Relaxed structures: Pm-3m LaSn3(110) on F-43m CdTe(110)

1 cell of LaSn3(110) on 1 of CdTe(110), with [001] along [1-10]; the film is strained by −3.5% and −3.5% in the plane and +4.1% along its normal. The learned potential PET-MAD placed the film on the substrate, for up to three pairs of terminations. DFT then relaxed up to 6 Å on each side of the interface, with the rest of the substrate held and the rest of the film rigid, and the same atoms of each slab alone.

The strained slab of Pm-3m LaSn3(110) alone (4 La and 12 Sn atoms), relaxed in r2SCAN+rVV10:
16
Lattice="4.6152 0 0 0 6.5269 0 0 0 25.6" pbc="T T F"
Sn 4.598 5.411 6.732
La 4.597 2.148 7.021
Sn 2.29 0.403 8.427
Sn 2.29 3.896 8.425
Sn 4.598 2.148 10.276
La 4.598 5.412 10.314
Sn 2.29 0.518 11.998
Sn 2.29 3.781 11.998
La 4.598 2.15 13.758
Sn 4.598 5.413 13.758
Sn 2.291 0.502 15.429
Sn 2.293 3.792 15.432
La 4.595 5.407 17.109
Sn 4.597 2.147 17.304
Sn 2.288 0.701 18.792
Sn 2.289 3.574 18.828

The interface (10 Cd, 4 La, 12 Sn and 10 Te atoms), relaxed in r2SCAN+rVV10:
36
Lattice="4.6152 0 0 0 6.5269 0 0 0 50.4" pbc="T T F"
Te 4.613 5.041 7.205
Cd 2.304 3.733 8.012
Cd 4.614 6.459 9.625
Te 2.305 1.579 9.754
Cd 2.308 3.264 12.016
Te 0 4.895 12.016
Cd 0 0 14.324
Te 2.308 1.632 14.324
Cd 2.308 3.264 16.631
Te 0 4.895 16.631
Cd 0 0 18.939
Te 2.308 1.632 18.939
Cd 2.308 3.264 21.246
Te 0 4.895 21.246
Cd 0 0 23.554
Te 2.308 1.632 23.554
Te 4.595 4.894 25.842
Cd 2.287 3.27 25.855
Cd 4.575 0.008 28.191
Te 2.268 1.671 28.208
Sn 4.557 4.248 29.898
Sn 2.25 5.69 31.194
La 2.249 2.374 31.419
Sn 4.556 4.183 33.026
Sn 4.555 0.831 33.278
Sn 2.247 2.315 34.869
La 2.247 5.553 34.936
Sn 4.554 0.695 36.628
Sn 4.554 3.959 36.628
La 2.243 2.3 38.308
Sn 2.247 5.593 38.313
Sn 4.554 4.085 39.934
Sn 4.551 1.01 40.241
La 2.245 5.69 41.633
Sn 2.246 2.511 42.194
Sn 4.549 0.937 43.251

The strained slab of Pm-3m LaSn3(110) alone (4 La and 12 Sn atoms), relaxed in r2SCAN+rVV10:
16
Lattice="4.6152 0 0 0 6.5269 0 0 0 26.88" pbc="T T F"
Sn 4.549 4.286 6.784
Sn 2.243 5.836 7.693
La 2.237 2.449 8.421
Sn 4.543 4.264 9.828
Sn 4.544 0.85 10.123
Sn 2.236 2.358 11.727
La 2.235 5.589 11.74
Sn 4.542 0.742 13.444
Sn 4.542 4.005 13.444
La 2.232 2.346 15.123
Sn 2.235 5.639 15.129
Sn 4.542 4.131 16.749
Sn 4.54 1.056 17.056
La 2.233 5.736 18.448
Sn 2.234 2.557 19.009
Sn 4.537 0.983 20.067

The interface (10 Cd, 4 La, 12 Sn and 10 Te atoms), relaxed in r2SCAN+rVV10:
36
Lattice="4.6152 0 0 0 6.5269 0 0 0 50.4" pbc="T T F"
Te 4.613 5.041 7.464
Cd 2.304 3.733 8.27
Cd 4.614 6.459 9.884
Te 2.305 1.579 10.012
Cd 2.308 3.264 12.275
Te 0 4.895 12.275
Cd 0 0 14.582
Te 2.308 1.632 14.582
Cd 2.308 3.264 16.89
Te 0 4.895 16.89
Cd 0 0 19.198
Te 2.308 1.632 19.198
Cd 2.308 3.264 21.505
Te 0 4.895 21.505
Cd 0 0 23.813
Te 2.308 1.632 23.813
Te 0.011 4.843 26.063
Cd 2.317 3.215 26.163
Cd 0.079 0.009 28.268
Te 2.38 1.712 28.542
Sn 0.337 2.733 30.907
Sn 0.27 5.578 30.93
Sn 2.59 4.224 32.397
La 2.619 0.943 32.571
Sn 0.304 2.591 34.301
Sn 0.309 5.931 34.331
Sn 2.608 0.977 35.987
La 2.608 4.24 35.987
Sn 0.301 2.609 37.747
Sn 0.301 5.872 37.747
La 2.606 0.977 39.386
Sn 2.611 4.24 39.382
Sn 0.3 2.45 41.327
Sn 0.299 6.03 41.326
La 2.606 4.241 42.621
Sn 2.61 0.979 42.98

The strained slab of Pm-3m LaSn3(110) alone (4 La and 12 Sn atoms), relaxed in r2SCAN+rVV10:
16
Lattice="4.6152 0 0 0 6.5269 0 0 0 25.6" pbc="T T F"
Sn 0.318 2.817 6.809
Sn 0.317 5.72 6.811
Sn 2.625 4.268 8.282
La 2.626 1.004 8.484
Sn 0.318 2.623 10.144
Sn 0.318 5.912 10.143
Sn 2.626 1.006 11.839
La 2.626 4.269 11.839
Sn 0.319 2.638 13.599
Sn 0.319 5.901 13.599
La 2.624 1.006 15.238
Sn 2.63 4.269 15.233
Sn 0.318 2.479 17.178
Sn 0.317 6.059 17.178
La 2.624 4.269 18.473
Sn 2.628 1.008 18.832
